Relaxed structures: Sr0.5Ca0.5Hf0.25Sn0.75O3/LaScO3 on BaSn0.5Ge0.5O3(001)

Each layer is strained to the substrate's lattice, and an alloy is one ordered cell. In a superlattice, the layers' middles were held while the interfaces relaxed.

A superlattice of the two layers (Ca6Hf3La11O72Sc11Sn10Sr7), relaxed in r2SCAN:
120
Lattice="5.692 0 0 0 5.692 0 0.0016 0.0896 48.4332" pbc="T T T"
O 4.005 1.23 0.42
O 4.434 4.069 0.468
O 0.509 0.188 2.036
La 5.626 2.634 2.022
O 2.322 2.956 2.029
La 2.871 5.488 2.046
O 4.009 1.166 3.664
O 4.523 4.01 3.655
Sc 2.854 2.846 4.084
Sc 5.682 5.699 4.068
O 1.169 1.687 4.498
O 1.683 4.537 4.463
La 2.787 0.222 6.107
O 3.394 2.686 6.109
La 0.056 3.07 6.109
O 5.142 5.526 6.109
O 1.17 1.681 7.721
O 1.676 4.527 7.721
Sc 2.846 2.846 8.146
Sc 0 5.692 8.146
O 4.016 1.165 8.571
O 4.522 4.011 8.571
O 0.551 0.165 10.183
La 5.635 2.623 10.183
O 2.295 3.011 10.183
La 2.903 5.469 10.183
O 4.016 1.165 11.794
O 4.522 4.011 11.794
Sc 2.846 2.846 12.219
Sc 0 5.692 12.219
O 1.17 1.681 12.644
O 1.676 4.527 12.644
La 2.789 0.223 14.256
O 3.397 2.681 14.256
La 0.057 3.069 14.256
O 5.141 5.527 14.256
O 1.169 1.681 15.86
O 1.675 4.528 15.864
Sc 2.848 2.846 16.287
Sc 5.689 5.694 16.286
O 4.012 1.161 16.709
O 4.523 4.011 16.715
O 0.542 0.166 18.312
La 5.637 2.629 18.332
O 2.307 2.998 18.311
La 2.896 5.471 18.327
O 4.016 1.174 19.941
O 4.502 4.012 19.964
Sc 2.822 2.841 20.341
Sc 0.008 5.688 20.337
O 1.131 1.699 20.717
O 1.608 4.467 20.703
Sr 2.801 0.195 22.301
La 0.058 3.059 22.291
O 3.356 2.776 22.422
O 5.259 5.529 22.423
O 1.207 1.665 24.021
O 1.646 4.475 24.087
Sn 2.864 2.85 24.425
Hf 5.683 5.7 24.419
O 4.064 1.229 24.744
O 4.527 4.018 24.825
O 0.43 0.235 26.439
O 2.293 2.922 26.421
Sr 2.878 5.506 26.427
Ca 5.634 2.627 26.464
O 4.516 4.043 28.001
O 4.045 1.229 28.1
Sn 2.845 2.869 28.418
Sn 0.003 5.711 28.418
O 1.652 4.509 28.736
O 1.17 1.7 28.829
Sr 2.819 0.231 30.415
O 3.396 2.826 30.408
Ca 0.055 3.095 30.405
O 5.282 5.492 30.402
O 1.179 1.712 32.015
O 1.663 4.529 32.141
Sn 2.847 2.88 32.414
Hf 0.001 5.726 32.414
O 4.03 1.232 32.687
O 4.514 4.048 32.813
O 0.408 0.27 34.429
Ca 5.64 2.667 34.435
O 2.301 2.931 34.424
Sr 2.876 5.532 34.422
O 4.522 4.065 36.003
O 4.042 1.25 36.11
Sn 2.847 2.894 36.419
Sn 0.001 5.74 36.419
O 1.652 4.538 36.728
O 1.172 1.723 36.834
Sr 2.817 0.257 38.416
O 3.392 2.857 38.414
Ca 0.054 3.121 38.402
O 5.285 5.519 38.409
O 1.18 1.737 40.023
O 1.664 4.554 40.145
Sn 2.847 2.906 40.424
Hf 0.003 5.751 40.427
O 4.031 1.258 40.696
O 4.515 4.073 40.819
O 0.413 0.288 42.443
Ca 5.639 2.688 42.443
O 2.299 2.962 42.43
Sr 2.88 5.555 42.434
O 4.529 4.084 44.009
O 4.051 1.283 44.1
Sn 2.856 2.917 44.423
Sn 0.003 5.768 44.439
O 1.187 1.748 44.844
O 1.665 4.559 44.751
Sr 2.819 0.282 46.44
O 3.414 2.855 46.43
Ca 0.065 3.174 46.378
O 5.271 5.539 46.406
O 1.132 1.845 48.068
O 1.69 4.626 48.194
Sc 0.019 0.102 48.391
Sn 2.82 2.95 48.406
